Relaxed structures from a DFT study of an O vacancy near the interface of amorphous SiO2 on amorphous InGaZnO4 (model 2)

They can include metastable forms and reference structures, such as a clean host or a free molecule. Learned potentials proposed many of the starting structures, and made any amorphous part.

A reaction's end (Ga20H2In20O149Si35Zn20, charge +2), relaxed in r2SCAN:
246
Lattice="11 0 0 0 11 0 0 0 26.7144" pbc="T T T"
In 8.4 5.811 0.098
In 10.939 9.032 0.051
Zn 9.006 1.183 0.225
O 6.973 1.494 0.182
O 3.501 9.063 0.153
O 7.218 3.983 0.549
Zn 10.748 3.527 0.573
Zn 5.83 0.158 0.821
O 6.702 6.913 0.76
O 6.727 9.478 0.89
O 9.695 10.563 1.001
Ga 2.508 10.527 1.077
Zn 2.609 7.574 1.199
O 9.661 7.818 1.312
O 4.196 0.118 1.727
Zn 2.381 2.536 1.696
O 3.889 6.242 1.655
O 1.397 9.193 1.797
O 9.571 2.463 1.851
O 1.022 4.083 2.002
O 1.603 0.857 2.178
O 8.996 5.34 2.18
In 8.414 9.257 2.244
Zn 10.565 0.723 2.422
In 5.665 6.638 2.548
Zn 10.599 6.629 2.454
In 7.846 3.46 2.558
O 3.501 3.341 2.985
O 1.41 6.869 2.962
In 2.711 5.236 3.102
Ga 4.548 10.333 3.377
O 6.61 2.076 3.471
O 7.38 7.636 3.51
Ga 1.599 8.634 3.608
O 8.922 10.816 3.551
In 10.923 3.598 3.682
O 6.635 5.065 3.736
O 3.494 8.859 3.726
O 6.345 10.242 3.716
Ga 8.388 5.974 3.921
Zn 4.795 2.439 4.029
Zn 1.918 0.876 4.255
O 0.158 1.679 4.305
O 4.295 6.349 4.323
Ga 7.388 0.688 4.418
O 3.872 0.662 4.472
O 9.048 4.01 4.484
O 9.984 6.71 4.494
O 0.912 10.042 4.626
Zn 10.145 0.073 5.112
O 1.46 4.61 5.088
Zn 6.855 8.791 5.051
Ga 5.403 5.241 5.29
Ga 3.658 7.777 5.422
H 7.139 3.56 5.508
O 1.757 7.797 5.541
O 4.518 3.678 5.64
O 8.674 1.284 5.695
O 5.082 8.924 5.97
In 0.26 6.275 6.115
O 8.319 9.466 6.103
O 6.222 0.825 6.231
Ga 2.684 3.612 6.163
H 6.877 3.605 6.213
O 2.419 1.767 6.32
O 6.572 6.302 6.274
In 4.289 0.033 6.461
In 9.305 3.103 6.468
Ga 1.093 9.453 6.465
O 3.948 6.602 6.928
O 9.507 5.169 7.035
O 0.001 10.946 6.95
Zn 7.966 0.252 7.241
O 2.724 9.859 7.253
Ga 7.869 5.833 7.434
O 10.891 8.287 7.449
Ga 0.986 1.387 7.478
Zn 5.532 7.64 7.486
O 0.052 2.977 7.552
Ga 9.095 8.804 7.6
Zn 6.125 2.115 7.659
O 2.768 4.112 7.937
O 8.069 2.349 8.101
O 1.062 6.074 8.173
Ga 2.986 5.974 8.352
O 8.263 7.368 8.397
O 4.569 0.636 8.549
O 8.411 10.098 8.779
Zn 3.371 2.521 8.894
Zn 0.311 4.395 8.879
O 5.462 8.693 9.015
O 1.773 1.336 9.138
O 5.385 3.063 9.076
O 7.285 5.125 9.051
Ga 0.687 7.809 9.232
In 3.608 9.708 9.162
O 2.61 7.723 9.491
Ga 8.634 2.686 9.832
O 4.254 5.79 9.75
Ga 5.707 4.654 9.93
Ga 8.796 6.099 9.899
O 0.541 9.568 10.02
Zn 9.847 10.538 10.05
O 10.008 1.48 10.097
O 9.544 4.343 10.21
O 10.37 7.06 10.252
In 7.028 8.886 10.344
Ga 0.736 1.93 10.524
In 5.199 1.288 10.594
O 1.066 3.787 10.769
O 3.644 2.604 10.88
O 3.547 10.591 11.044
O 7.38 2.11 11.091
Ga 3.754 7.061 11.115
O 7.904 7.061 11.189
O 6.118 10.574 11.33
O 8.743 9.694 11.52
Ga 2.74 3.917 11.679
O 5.95 4.717 11.744
In 1.604 10.102 11.731
O 5.354 7.852 11.846
Zn 10.588 4.618 11.979
O 0.922 1.08 12.115
O 3.04 5.673 12.213
O 2.746 8.252 12.229
In 9.689 7.92 12.28
In 7.643 0.354 12.464
Zn 6.973 3.357 12.672
O 10.83 6.276 12.842
In 6.72 6.378 12.807
In 4.411 9.593 12.8
Zn 1.506 7.044 13.175
O 0.343 9.038 13.28
O 6.15 1.816 13.436
O 2.541 3.438 13.432
O 8.116 4.721 13.512
O 10.355 3.443 13.625
O 9.019 0.734 13.833
O 8.194 7.562 13.833
O 2.471 10.458 13.778
In 0.951 2.072 13.925
O 5.637 10.465 14.182
In 3.468 5.06 14.294
O 5.283 6.211 14.398
Si 1.159 9.839 14.476
Si 9.19 4.094 14.593
Si 5.616 0.986 14.748
O 0.189 0.062 14.973
O 2.185 6.51 15.069
Si 9.542 10.988 15.14
O 4.159 1.521 15.227
O 8.981 9.499 15.306
O 8.297 3.029 15.423
Si 8.186 8.105 15.363
O 4.041 8.235 15.585
Si 5.311 7.23 15.702
O 1.658 2.46 15.75
O 9.862 5.022 15.753
O 6.614 8.141 15.777
O 1.448 8.912 15.752
O 6.616 1.154 16.021
Si 2.54 7.769 16.058
Si 3.182 2.396 16.161
O 3.898 3.969 16.157
O 9.207 0.798 16.484
Si 7.994 1.863 16.499
O 8.884 7.243 16.511
O 5.099 6.214 16.942
Si 9.405 5.836 17.092
Si 4.656 4.743 17.44
O 2.579 7.529 17.634
O 3.187 1.942 17.694
O 5.917 3.889 17.884
O 8.232 5.066 17.894
O 7.976 2.424 18.006
O 10.561 6.165 18.168
O 0.752 0.786 18.413
Si 7.405 3.836 18.532
O 3.616 4.848 18.64
Si 2.021 1.773 18.805
Si 2.58 7.93 19.208
O 1.397 3.191 19.265
O 9.855 9.786 19.257
O 2.993 9.466 19.475
Si 10.85 0.058 19.566
Si 10.853 6.558 19.724
O 1.125 7.546 19.767
O 2.882 1.089 19.997
O 3.644 7.047 20.023
O 7.388 3.878 20.142
Si 3.789 5.455 20.145
O 9.921 1.145 20.355
O 9.681 7.434 20.44
O 0.127 5.161 20.518
Si 2.545 10.608 20.545
Si 9.276 8.998 20.602
O 0.947 10.507 20.636
Si 1.257 4.001 20.661
O 5.259 5.229 20.695
O 2.657 4.737 21.035
O 7.682 9.057 20.961
Si 6.484 4.451 21.366
Si 9.379 0.599 21.791
O 0.974 2.886 21.799
O 9.8 9.985 21.842
O 7.756 0.552 21.893
O 3.159 10.488 22.009
O 5.853 3.25 22.245
Si 7.218 10.027 22.207
O 7.296 5.485 22.274
O 5.626 9.901 22.305
O 10.02 1.524 22.95
Si 4.385 10.628 23.023
Si 0.437 2.279 23.181
O 4.854 1.121 23.409
O 9.564 4.969 23.419
O 8.796 7.401 23.385
Si 8.218 5.884 23.533
Si 5.286 2.651 23.609
O 7.799 9.735 23.708
O 1.365 1.234 24.035
O 3.933 3.392 24.185
O 0.437 3.482 24.255
O 0.885 6.022 24.271
Si 8.836 8.681 24.373
O 3.896 9.943 24.4
Si 10.736 4.899 24.496
O 6.436 2.849 24.758
O 3.154 7.378 24.8
O 10.267 9.202 24.842
O 7.525 5.655 24.951
Si 2 6.395 25.378
Si 3.965 8.667 25.367
O 5.535 8.277 25.454
Si 1.185 1.285 25.65
Si 3.436 3.556 25.708
O 8.134 8.201 25.798
O 2.703 4.982 25.911
O 10.21 4.93 26.064
O 10.767 1.84 26.224
O 2.361 2.381 26.267
O 1.494 10.824 26.264
Si 6.341 2.949 26.37
Si 6.702 8.239 26.531
O 1.242 7.168 26.587
O 4.734 3.219 26.677

A reaction's end (Ga20H2In20O149Si35Zn20, charge +2), relaxed in r2SCAN:
246
Lattice="11 0 0 0 11 0 0 0 26.7144" pbc="T T T"
In 10.958 9.057 0.045
In 8.414 5.843 0.099
O 3.538 9.089 0.141
Zn 9.034 1.211 0.212
O 7.001 1.51 0.16
O 7.274 3.989 0.48
Zn 10.761 3.569 0.568
O 6.699 6.953 0.719
Zn 5.868 0.207 0.878
O 6.749 9.512 0.881
O 9.726 10.591 0.971
Ga 2.543 10.543 1.072
Zn 2.61 7.609 1.175
O 9.672 7.869 1.324
Zn 2.382 2.551 1.704
O 3.858 6.276 1.655
O 4.221 0.126 1.755
O 1.458 9.196 1.806
O 9.603 2.5 1.864
O 1.032 4.083 2.012
O 1.617 0.863 2.164
O 8.991 5.38 2.171
In 8.428 9.31 2.231
Zn 10.57 0.73 2.431
In 7.838 3.474 2.507
In 5.651 6.7 2.489
Zn 10.548 6.676 2.514
O 3.52 3.369 2.977
O 1.375 6.875 3.003
In 2.676 5.25 3.081
O 6.615 2.051 3.396
Ga 4.586 10.321 3.4
O 6.543 4.995 3.467
O 8.941 10.895 3.493
O 7.343 7.613 3.551
Ga 1.663 8.617 3.619
In 10.901 3.554 3.671
O 6.391 10.283 3.682
O 3.559 8.832 3.751
Zn 4.799 2.365 3.934
Ga 8.351 5.947 3.96
Zn 1.919 0.814 4.215
O 0.195 1.651 4.323
O 4.306 6.34 4.334
Ga 7.419 0.748 4.441
O 3.863 0.643 4.476
O 9.056 4.075 4.468
O 9.941 6.764 4.511
O 0.923 9.999 4.622
Ga 5.405 5.076 5.018
Zn 6.96 8.899 5.026
Zn 10.096 0.028 5.147
O 1.489 4.604 5.069
Ga 3.774 7.79 5.469
O 4.551 3.597 5.625
O 1.858 7.774 5.595
O 8.717 1.361 5.688
H 7.222 4.596 5.945
O 7.021 5.64 5.878
O 8.468 9.704 5.941
O 5.191 8.993 5.963
H 7.195 3.468 6.141
Ga 2.705 3.603 6.121
In 0.275 6.301 6.067
O 6.242 0.903 6.228
O 2.496 1.772 6.389
In 4.319 0.13 6.503
In 9.251 3.188 6.505
Ga 1.121 9.428 6.453
O 4.245 6.691 6.987
O 0.039 10.913 6.961
O 9.613 5.248 7.115
Zn 6.283 2.62 7.248
O 2.76 9.857 7.225
Zn 7.94 0.417 7.313
Ga 0.99 1.371 7.447
Ga 7.998 5.97 7.45
O 10.817 8.277 7.393
O 0.08 2.973 7.481
Ga 9.045 8.919 7.475
Zn 5.686 7.939 7.572
O 7.662 7.698 7.728
O 2.8 4.168 7.908
O 1.185 6.135 8.085
O 8.144 2.291 8.183
Ga 3.112 6.119 8.314
O 4.485 0.628 8.591
Zn 0.825 4.296 8.665
Zn 3.447 2.49 8.796
O 8.372 10.097 8.758
O 5.472 3.107 8.886
O 7.318 5.269 9.01
O 1.772 1.367 9.122
Ga 0.611 7.725 9.169
O 5.308 8.735 9.219
In 3.482 9.772 9.198
O 2.57 7.736 9.501
O 4.28 5.818 9.762
Ga 8.619 2.53 9.928
Ga 5.705 4.64 9.866
O 10.087 7.019 9.905
O 10.023 1.376 10.135
Ga 8.739 5.81 10.128
O 0.416 9.408 10.123
Zn 9.773 10.46 10.065
In 5.282 1.305 10.464
Ga 0.726 1.912 10.513
In 6.921 8.867 10.462
O 9.286 4.139 10.63
O 1.074 3.786 10.683
O 3.801 2.74 10.766
O 7.304 1.977 11.124
Ga 3.778 7.09 11.123
O 3.441 10.641 11.079
O 7.878 7.032 11.21
O 6.004 10.572 11.405
Ga 2.762 3.917 11.611
O 8.639 9.678 11.563
O 6.059 4.708 11.662
In 1.545 10.075 11.753
O 5.366 7.852 11.937
O 0.929 1.087 12.116
Zn 10.611 4.517 12.051
O 3.061 5.667 12.197
In 9.655 7.935 12.232
O 2.758 8.265 12.241
In 7.502 0.291 12.613
Zn 7.013 3.341 12.637
O 10.892 6.319 12.555
In 6.718 6.34 12.845
In 4.376 9.657 12.803
Zn 1.519 7.041 13.147
O 0.319 9.017 13.305
O 2.53 3.411 13.358
O 6.167 1.9 13.55
O 8.107 4.684 13.578
O 10.385 3.438 13.705
O 8.251 7.495 13.845
O 2.438 10.463 13.811
O 8.989 0.716 13.859
In 0.977 2.035 13.937
O 5.669 10.522 14.182
In 3.439 5.019 14.273
O 5.265 6.147 14.403
Si 1.133 9.823 14.501
Si 9.19 4.072 14.651
Si 5.616 1.029 14.812
O 0.168 0.051 14.998
O 2.153 6.484 15.041
Si 9.519 10.971 15.163
O 4.136 1.506 15.267
O 8.969 9.473 15.297
Si 8.184 8.076 15.358
O 8.344 3.001 15.509
O 4.021 8.197 15.557
O 1.667 2.516 15.745
Si 5.298 7.2 15.679
O 6.594 8.127 15.697
O 9.859 5.055 15.767
O 1.427 8.882 15.764
Si 2.522 7.735 16.041
O 6.595 1.162 16.103
Si 3.179 2.415 16.189
O 3.913 3.975 16.161
O 9.181 0.74 16.53
Si 7.996 1.835 16.568
O 8.831 7.243 16.557
O 5.127 6.217 16.949
Si 9.397 5.845 17.118
Si 4.679 4.746 17.445
O 2.578 7.493 17.616
O 3.175 1.967 17.717
O 5.935 3.881 17.888
O 8.251 5.042 17.92
O 7.985 2.398 18.073
O 10.56 6.186 18.179
O 0.743 0.816 18.413
Si 7.414 3.824 18.562
O 3.637 4.854 18.642
Si 2.009 1.797 18.824
Si 2.581 7.939 19.181
O 1.394 3.218 19.279
O 9.836 9.813 19.254
O 2.993 9.482 19.418
Si 10.845 0.073 19.562
Si 10.859 6.585 19.733
O 1.127 7.577 19.754
O 2.868 1.099 20.008
O 3.644 7.069 20.009
Si 3.804 5.479 20.142
O 7.392 3.889 20.166
O 9.941 1.17 20.364
O 9.687 7.461 20.446
O 0.143 5.195 20.534
Si 2.545 10.601 20.517
Si 9.276 9.023 20.606
O 0.948 10.49 20.608
Si 1.268 4.031 20.675
O 5.279 5.28 20.685
O 2.676 4.76 21.037
O 7.685 9.083 20.969
Si 6.485 4.484 21.374
Si 9.39 0.625 21.798
O 0.988 2.915 21.812
O 9.81 10.011 21.842
O 7.767 0.582 21.892
O 3.168 10.45 21.972
O 5.823 3.287 22.231
Si 7.23 10.058 22.215
O 7.306 5.509 22.282
O 5.64 9.923 22.318
O 10.034 1.545 22.958
Si 4.375 10.64 23.002
Si 0.45 2.303 23.192
O 4.811 1.149 23.359
O 9.585 5.011 23.414
O 8.808 7.44 23.369
Si 8.237 5.921 23.53
Si 5.266 2.667 23.588
O 7.826 9.776 23.711
O 1.382 1.262 24.041
O 3.929 3.416 24.185
O 0.443 3.508 24.262
O 0.919 6.041 24.256
Si 8.865 8.715 24.363
O 3.877 9.968 24.38
Si 10.756 4.934 24.492
O 6.435 2.836 24.721
O 3.195 7.391 24.801
O 10.303 9.222 24.826
O 7.545 5.697 24.947
Si 2.026 6.418 25.369
O 5.571 8.346 25.415
Si 3.99 8.698 25.351
Si 1.208 1.308 25.659
Si 3.454 3.58 25.714
O 8.167 8.242 25.791
O 2.718 5.005 25.92
O 10.233 4.974 26.059
O 10.793 1.873 26.229
O 2.386 2.401 26.275
Si 6.369 2.96 26.332
O 1.517 10.844 26.266
Si 6.727 8.288 26.504
O 1.255 7.204 26.563
O 4.768 3.245 26.663

A reaction's end (Ga20H2In20O149Si35Zn20, charge +2), relaxed in r2SCAN:
246
Lattice="11 0 0 0 11 0 0 0 26.7144" pbc="T T T"
In 10.954 9.021 0.043
O 3.535 9.064 0.139
Zn 9.03 1.187 0.217
O 7 1.507 0.167
In 8.452 5.866 0.153
O 7.288 3.989 0.487
Zn 10.765 3.552 0.574
O 6.693 6.94 0.721
Zn 5.851 0.189 0.836
O 6.73 9.498 0.877
O 9.713 10.553 0.971
Ga 2.539 10.52 1.067
Zn 2.605 7.579 1.182
O 9.665 7.809 1.308
O 4.215 0.117 1.74
Zn 2.382 2.541 1.709
O 3.845 6.251 1.678
O 1.455 9.174 1.806
O 9.604 2.48 1.885
O 1.039 4.071 2.014
O 1.607 0.846 2.16
O 8.992 5.357 2.243
In 8.414 9.261 2.224
Zn 10.578 0.702 2.413
In 7.84 3.49 2.51
In 5.652 6.665 2.496
Zn 10.51 6.664 2.589
O 3.492 3.338 3.017
O 1.359 6.859 3.037
In 2.687 5.24 3.131
Ga 4.588 10.322 3.387
O 6.642 2.076 3.46
O 6.539 4.971 3.469
O 7.35 7.632 3.505
O 8.97 10.856 3.493
Ga 1.677 8.605 3.623
In 10.891 3.549 3.654
O 3.573 8.824 3.748
O 6.394 10.283 3.679
Zn 4.811 2.396 3.974
Ga 8.287 5.931 4.102
Zn 1.931 0.822 4.199
O 0.212 1.661 4.349
Ga 7.46 0.708 4.393
O 4.328 6.313 4.357
O 3.871 0.643 4.47
O 9.081 4.051 4.537
O 9.914 6.763 4.566
O 0.941 9.994 4.62
Zn 6.944 8.857 5.007
Zn 10.126 0.045 5.138
O 1.503 4.607 5.098
Ga 5.506 5.12 5.107
Ga 3.797 7.766 5.469
H 7.016 3.044 5.555
O 1.881 7.777 5.617
O 8.708 1.37 5.682
O 4.588 3.633 5.657
O 7.054 5.877 5.782
O 8.439 9.671 5.948
H 7.033 3.653 5.995
O 5.191 8.99 5.971
Ga 2.746 3.623 6.14
In 0.285 6.303 6.085
O 6.233 0.886 6.245
O 2.543 1.786 6.417
In 4.303 0.107 6.491
In 9.357 3.186 6.504
Ga 1.125 9.428 6.452
O 0.048 10.929 6.944
O 4.276 6.691 7.007
O 9.627 5.238 7.173
Zn 7.975 0.385 7.258
O 2.742 9.895 7.253
Ga 7.952 5.923 7.355
O 10.826 8.29 7.401
Ga 1.038 1.354 7.456
Zn 6.154 2.35 7.492
O 0.127 2.958 7.523
Ga 9.039 8.893 7.482
Zn 5.751 7.923 7.563
O 2.804 4.187 7.932
O 7.726 7.652 7.881
O 8.092 2.413 8.105
O 1.199 6.164 8.103
Ga 3.126 6.136 8.323
O 4.528 0.68 8.591
Zn 0.825 4.33 8.679
O 8.398 10.14 8.725
Zn 3.415 2.509 8.839
O 5.421 3.145 8.99
O 7.306 5.253 8.967
O 1.774 1.338 9.149
Ga 0.632 7.765 9.176
O 5.336 8.783 9.177
In 3.51 9.796 9.203
O 2.587 7.77 9.512
O 4.28 5.848 9.781
Ga 8.586 2.595 9.88
Ga 5.726 4.705 9.883
Ga 8.74 5.868 10.039
O 10.134 7.054 9.968
Zn 9.791 10.499 10.035
O 9.99 1.43 10.069
O 0.443 9.461 10.104
In 6.929 8.88 10.443
Ga 0.695 1.938 10.498
In 5.21 1.305 10.565
O 9.268 4.193 10.586
O 1.047 3.809 10.681
O 3.704 2.698 10.82
O 7.297 2.002 11.092
Ga 3.762 7.112 11.135
O 3.47 10.664 11.088
O 7.865 7.042 11.172
O 6.021 10.571 11.424
O 8.661 9.695 11.526
Ga 2.722 3.947 11.627
O 6.036 4.725 11.683
In 1.554 10.114 11.751
O 5.359 7.867 11.927
Zn 10.566 4.548 12.036
O 0.877 1.106 12.103
O 3.038 5.694 12.203
In 9.662 7.939 12.197
O 2.752 8.294 12.253
In 7.544 0.317 12.568
Zn 7.011 3.354 12.632
O 10.877 6.324 12.601
In 6.721 6.36 12.834
In 4.382 9.655 12.826
Zn 1.503 7.069 13.162
O 0.315 9.038 13.297
O 2.499 3.446 13.375
O 6.16 1.886 13.51
O 8.101 4.702 13.57
O 10.367 3.448 13.688
O 8.243 7.529 13.818
O 2.422 10.503 13.802
O 8.987 0.741 13.857
In 0.961 2.051 13.932
O 5.644 10.523 14.208
In 3.43 5.045 14.279
O 5.26 6.165 14.397
Si 1.123 9.847 14.494
Si 9.184 4.086 14.643
Si 5.608 1.04 14.796
O 0.156 0.069 15
O 2.148 6.509 15.049
O 4.134 1.546 15.244
Si 9.509 10.99 15.163
Si 8.184 8.091 15.34
O 8.957 9.494 15.291
O 8.329 3.021 15.499
O 4.022 8.218 15.551
O 1.654 2.515 15.745
Si 5.295 7.214 15.676
O 6.597 8.13 15.695
O 9.861 5.056 15.765
O 1.433 8.912 15.757
Si 2.523 7.762 16.043
O 6.584 1.192 16.088
Si 3.169 2.431 16.181
O 3.893 3.996 16.166
O 9.166 0.761 16.527
O 8.845 7.254 16.529
Si 7.983 1.859 16.562
O 5.111 6.235 16.946
Si 9.398 5.857 17.108
Si 4.667 4.763 17.447
O 2.579 7.52 17.617
O 3.174 1.975 17.709
O 5.928 3.905 17.885
O 8.245 5.066 17.914
O 7.975 2.424 18.067
O 10.559 6.198 18.172
O 0.746 0.821 18.414
Si 7.407 3.849 18.559
O 3.635 4.867 18.653
Si 2.013 1.803 18.822
Si 2.581 7.95 19.187
O 1.397 3.222 19.283
O 9.845 9.816 19.253
O 2.992 9.491 19.429
Si 10.848 0.081 19.564
Si 10.857 6.588 19.728
O 1.128 7.577 19.756
O 2.876 1.108 20.004
O 3.646 7.079 20.013
O 7.385 3.917 20.165
Si 3.799 5.489 20.155
O 9.936 1.174 20.363
O 9.686 7.465 20.442
O 0.134 5.196 20.527
Si 2.548 10.615 20.523
Si 9.278 9.027 20.602
O 0.951 10.509 20.617
Si 1.262 4.035 20.679
O 5.267 5.284 20.714
O 2.665 4.772 21.044
O 7.686 9.085 20.962
Si 6.478 4.484 21.389
Si 9.387 0.625 21.796
O 0.982 2.922 21.819
O 9.81 10.012 21.838
O 7.763 0.581 21.889
O 3.172 10.469 21.978
O 5.825 3.268 22.229
Si 7.23 10.056 22.211
O 7.289 5.492 22.323
O 5.64 9.915 22.317
O 10.031 1.542 22.958
Si 4.381 10.634 23.01
Si 0.447 2.299 23.196
O 4.833 1.135 23.385
O 9.58 5.002 23.429
O 8.796 7.433 23.376
Si 5.278 2.659 23.596
Si 8.233 5.913 23.56
O 7.829 9.777 23.706
O 1.379 1.255 24.043
O 3.936 3.403 24.189
O 0.434 3.493 24.277
O 0.916 6.024 24.257
Si 8.86 8.711 24.365
O 3.876 9.955 24.382
Si 10.751 4.922 24.506
O 6.446 2.845 24.727
O 3.19 7.376 24.789
O 10.303 9.207 24.825
O 7.573 5.704 24.994
Si 3.985 8.68 25.347
Si 2.026 6.403 25.365
O 5.565 8.323 25.407
Si 1.209 1.295 25.662
Si 3.46 3.569 25.718
O 8.16 8.258 25.797
O 2.722 4.993 25.918
O 10.242 4.963 26.077
O 10.794 1.852 26.245
O 2.39 2.388 26.279
Si 6.38 2.966 26.339
O 1.518 10.829 26.263
Si 6.715 8.271 26.502
O 1.259 7.19 26.559
O 4.775 3.242 26.669

A reaction's end (Ga20H2In20O149Si35Zn20, charge +2), relaxed in HSE06:
246
Lattice="11 0 0 0 11 0 0 0 26.7144" pbc="T T T"
In 8.371 5.763 0.05
O 3.543 9.097 0.136
In 10.982 9.083 0.057
Zn 9.036 1.23 0.24
O 6.985 1.494 0.208
Zn 10.813 3.576 0.543
O 7.223 3.974 0.55
O 6.705 6.906 0.718
Zn 5.869 0.138 0.87
O 6.795 9.477 0.878
O 9.748 10.623 1.012
Ga 2.557 10.552 1.106
Zn 2.645 7.606 1.187
O 9.739 7.925 1.34
O 3.897 6.27 1.692
O 4.242 0.105 1.783
Zn 2.446 2.553 1.799
O 1.472 9.2 1.82
O 9.591 2.537 1.852
O 1.086 4.076 1.992
O 9.035 5.395 2.12
O 1.681 0.865 2.219
In 8.464 9.3 2.238
Zn 10.613 0.738 2.435
Zn 10.634 6.684 2.438
In 5.682 6.686 2.516
In 7.847 3.496 2.575
O 1.436 6.875 3.005
O 3.523 3.38 3.143
In 2.733 5.259 3.135
O 7.384 7.686 3.438
O 6.631 2.104 3.479
Ga 4.569 10.365 3.454
In 10.858 3.568 3.575
Ga 1.664 8.644 3.633
O 8.912 10.827 3.561
O 6.689 5.122 3.652
O 3.551 8.858 3.765
O 6.359 10.283 3.769
Ga 8.419 6.045 3.85
Zn 4.831 2.433 4.117
O 0.123 1.662 4.23
Zn 1.912 0.884 4.351
O 9.059 4.104 4.439
O 4.348 6.308 4.352
Ga 7.405 0.73 4.456
O 9.956 6.834 4.474
O 3.902 0.677 4.58
O 0.921 10.02 4.66
O 1.214 4.609 5.03
Zn 6.951 8.803 5.046
Zn 10.122 0.046 5.126
Ga 5.64 5.352 5.254
Ga 3.744 7.769 5.445
O 1.836 7.792 5.559
O 8.722 1.344 5.688
O 5.056 3.689 5.828
In 0.236 6.345 6.043
O 5.138 8.967 5.984
O 6.769 6.541 6.116
O 8.364 9.537 6.144
O 6.283 0.93 6.261
O 2.171 1.726 6.277
In 9.218 3.203 6.423
Ga 1.734 3.53 6.425
H 4.279 3.813 6.468
Ga 1.132 9.41 6.474
In 4.441 10.986 6.522
H 7.362 4.119 6.586
O 4.155 6.627 6.937
O 10.916 10.821 7.003
O 9.639 5.205 7.134
Zn 7.971 0.325 7.307
Zn 6.37 2.664 7.268
Ga 7.865 5.72 7.344
O 2.728 9.902 7.257
O 0.148 3.029 7.419
Ga 0.871 1.239 7.542
O 3.152 3.966 7.531
Zn 5.715 7.708 7.481
O 10.936 8.238 7.501
Ga 9.105 8.797 7.622
O 1.288 5.827 7.852
O 8.189 2.247 8.133
Ga 3.099 5.82 8.169
O 8.245 7.337 8.323
O 4.459 0.596 8.565
Zn 3.4 2.414 8.75
O 8.372 10.041 8.838
Zn 10.972 4.715 8.868
O 5.519 3.025 8.954
O 7.169 5.247 9.027
O 5.444 8.715 9.025
O 1.709 1.36 9.145
In 3.585 9.679 9.163
Ga 0.664 7.761 9.268
O 2.537 7.744 9.495
O 4.139 5.699 9.718
O 10.524 6.456 9.815
Ga 8.595 2.592 9.886
Ga 5.644 4.607 9.887
Ga 8.687 6.091 9.856
O 10.011 1.429 10.099
Zn 9.709 10.53 10.178
O 9.34 4.26 10.3
O 0.212 9.273 10.333
In 5.304 1.362 10.402
In 6.968 8.924 10.37
Ga 0.702 1.968 10.545
O 3.734 2.716 10.722
O 1.018 3.792 10.798
O 3.393 10.546 11.017
O 7.326 2.046 11.131
Ga 3.676 7.045 11.073
O 8.006 7.143 11.196
O 5.985 10.614 11.306
Ga 2.731 3.905 11.616
O 8.575 9.741 11.649
O 5.975 4.748 11.687
O 5.323 7.84 11.786
In 1.525 10.067 11.767
Zn 10.515 4.673 11.932
O 0.901 1.079 12.12
O 3.011 5.661 12.192
O 2.729 8.241 12.246
In 9.596 8.07 12.448
In 7.43 0.33 12.61
O 10.783 6.417 12.635
Zn 6.952 3.381 12.651
In 4.358 9.634 12.719
In 6.697 6.396 12.76
Zn 1.461 7.066 13.174
O 2.595 3.415 13.382
O 0.315 9.051 13.361
O 6.11 1.911 13.518
O 8.072 4.721 13.548
O 10.35 3.509 13.626
O 2.442 10.458 13.791
O 8.942 0.684 13.855
In 0.943 2.129 13.887
O 8.122 7.54 13.892
O 5.63 10.534 14.098
In 3.449 5.072 14.255
O 5.261 6.237 14.37
Si 1.145 9.873 14.529
Si 9.163 4.099 14.606
Si 5.569 1.027 14.774
O 0.153 0.083 14.998
O 2.157 6.521 15.042
Si 9.508 10.97 15.155
O 4.104 1.499 15.258
O 8.983 9.458 15.308
O 8.333 2.998 15.448
Si 8.131 8.102 15.418
O 4.01 8.233 15.585
O 1.629 2.512 15.712
Si 5.28 7.234 15.689
O 9.819 5.058 15.752
O 6.56 8.178 15.805
O 1.441 8.933 15.791
O 6.575 1.157 16.04
O 3.875 3.981 16.138
Si 2.516 7.766 16.053
Si 3.139 2.424 16.154
O 9.145 0.74 16.512
Si 7.969 1.84 16.511
O 8.805 7.236 16.57
O 5.087 6.205 16.915
Si 9.374 5.834 17.115
Si 4.648 4.739 17.421
O 2.562 7.492 17.621
O 3.136 1.975 17.681
O 5.915 3.885 17.842
O 8.234 5.032 17.921
O 7.947 2.399 18.017
O 10.54 6.17 18.172
O 0.736 0.799 18.418
Si 7.382 3.812 18.532
O 3.64 4.841 18.645
Si 2.002 1.781 18.811
Si 2.578 7.919 19.188
O 1.387 3.192 19.288
O 9.853 9.799 19.262
O 2.99 9.456 19.435
Si 10.852 0.061 19.575
Si 10.851 6.562 19.724
O 1.128 7.539 19.755
O 2.888 1.078 19.968
O 3.647 7.049 20.004
O 7.341 3.853 20.135
Si 3.796 5.461 20.146
O 9.94 1.15 20.373
O 9.692 7.449 20.441
O 0.126 5.169 20.519
Si 2.559 10.596 20.512
Si 9.288 9.009 20.606
O 0.964 10.498 20.62
Si 1.256 4.014 20.675
O 5.252 5.247 20.727
O 2.655 4.754 21.029
O 7.699 9.071 20.97
Si 6.484 4.46 21.371
Si 9.405 0.603 21.808
O 0.988 2.908 21.822
O 9.822 9.991 21.843
O 7.786 0.558 21.917
O 3.197 10.472 21.963
O 7.345 5.494 22.23
Si 7.25 10.034 22.224
O 5.871 3.277 22.278
O 5.66 9.913 22.32
O 10.051 1.523 22.963
Si 4.399 10.633 23
Si 0.457 2.292 23.201
O 4.842 1.135 23.378
O 9.607 4.997 23.396
O 8.825 7.408 23.375
Si 8.25 5.891 23.499
Si 5.291 2.651 23.621
O 7.836 9.733 23.718
O 1.387 1.258 24.06
O 3.951 3.396 24.206
O 0.447 3.5 24.266
O 0.931 6.033 24.269
Si 8.872 8.675 24.375
O 3.898 9.947 24.368
Si 10.766 4.929 24.484
O 6.433 2.81 24.779
O 3.207 7.385 24.805
O 7.536 5.634 24.898
O 10.293 9.201 24.856
Si 2.041 6.414 25.376
O 5.578 8.334 25.443
Si 4 8.691 25.355
Si 1.218 1.315 25.676
Si 3.455 3.569 25.725
O 8.172 8.167 25.788
O 2.738 5.002 25.916
O 10.222 4.969 26.041
O 10.802 1.874 26.237
O 2.387 2.404 26.286
O 1.523 10.857 26.3
Si 6.345 2.93 26.387
Si 6.743 8.247 26.516
O 1.285 7.199 26.574
O 4.747 3.228 26.699
